Relaxed surfaces of ThRh2Si2 (I4/mmm)

Miller indices refer to the conventional cell with roughly a = 4.1 Å, c = 10.1 Å. A slab's termination, or an adsorbate's site, needn't be the most stable one. Unless it was free, the lattice is the bulk crystal's, which may come from another functional.

A (001) slab with Th beyond the crystal's formula (4 Rh, 4 Si and 3 Th atoms), relaxed in r2SCAN:
11
Lattice="4.1068 0 0 0 4.1068 0 0 0 25.7285" pbc="T T F"
Th 0 0 8.027
Si 2.053 2.053 8.959
Rh 2.053 0 10.271
Rh 0 2.053 10.271
Si 0 0 11.665
Th 2.053 2.053 12.864
Si 0 0 14.064
Rh 2.053 0 15.457
Rh 0 2.053 15.457
Si 2.053 2.053 16.77
Th 0 0 17.701

A (001) slab with Si2Th2 beyond the crystal's formula (8 Rh, 10 Si and 6 Th atoms), relaxed in r2SCAN:
24
Lattice="5.8079 0 0 0 5.8079 0 0 0 28.1978" pbc="T T F"
Si 0 0 7.975
Th 2.904 0 9.092
Th 0 2.904 9.092
Si 2.904 2.904 10.19
Si 0 0 10.325
Rh 1.464 1.464 11.553
Rh 4.344 1.464 11.553
Rh 1.464 4.344 11.553
Rh 4.344 4.344 11.553
Si 2.904 0 12.861
Si 0 2.904 12.861
Th 0 0 14.099
Th 2.904 2.904 14.099
Si 2.904 0 15.336
Si 0 2.904 15.336
Rh 1.464 1.464 16.645
Rh 4.344 1.464 16.645
Rh 1.464 4.344 16.645
Rh 4.344 4.344 16.645
Si 0 0 17.872
Si 2.904 2.904 18.008
Th 2.904 0 19.105
Th 0 2.904 19.105
Si 0 0 20.223

A (001) slab (12 Rh, 12 Si and 6 Th atoms), relaxed in r2SCAN:
30
Lattice="4.1068 0 0 0 8.2136 0 0 0 30.7828" pbc="T T F"
Th 0 0.005 8.198
Si 2.053 2.12 9.038
Si 2.053 6.099 9.047
Rh 2.053 0.004 10.347
Rh 0 2.048 10.315
Rh 0 6.17 10.315
Rh 2.053 4.106 10.356
Si 0 4.11 11.611
Si 0 0.001 11.654
Th 2.053 2.041 12.882
Th 2.053 6.178 12.875
Si 0 4.11 14.091
Si 0 8.212 14.097
Rh 0 2.057 15.388
Rh 2.053 4.11 15.384
Rh 0 6.157 15.399
Rh 2.053 8.21 15.395
Si 2.053 2.055 16.686
Si 2.053 6.157 16.692
Th 0 0.012 17.901
Th 0 4.089 17.907
Si 2.053 2.052 19.128
Si 2.053 6.157 19.171
Rh 0 2.049 20.435
Rh 0 6.161 20.427
Rh 2.053 0.005 20.467
Rh 2.053 4.097 20.468
Si 0 4.168 21.736
Si 0 8.146 21.745
Th 2.053 2.049 22.585

A (001) slab with Si2Th beyond the crystal's formula (4 Rh, 6 Si and 3 Th atoms), relaxed in r2SCAN:
13
Lattice="4.1068 0 0 0 4.1068 0 0 0 28.1978" pbc="T T F"
Si 0 0 7.964
Th 2.053 2.053 8.913
Si 0 0 10.299
Rh 2.053 0 11.579
Rh 0 2.053 11.579
Si 2.053 2.053 12.855
Th 0 0 14.099
Si 2.053 2.053 15.343
Rh 2.053 0 16.618
Rh 0 2.053 16.618
Si 0 0 17.899
Th 2.053 2.053 19.284
Si 0 0 20.234

A (001) slab with Rh2Si2 beyond the crystal's formula (6 Rh, 6 Si and 2 Th atoms), relaxed in r2SCAN:
14
Lattice="4.1068 0 0 0 4.1068 0 0 0 28.3135" pbc="T T F"
Si 0 0 8.014
Rh 2.053 0 9.141
Rh 0 2.053 9.141
Si 2.053 2.053 10.352
Th 0 0 11.695
Si 2.053 2.053 12.843
Rh 2.053 0 14.157
Rh 0 2.053 14.157
Si 0 0 15.471
Th 2.053 2.053 16.618
Si 0 0 17.961
Rh 2.053 0 19.172
Rh 0 2.053 19.172
Si 2.053 2.053 20.3
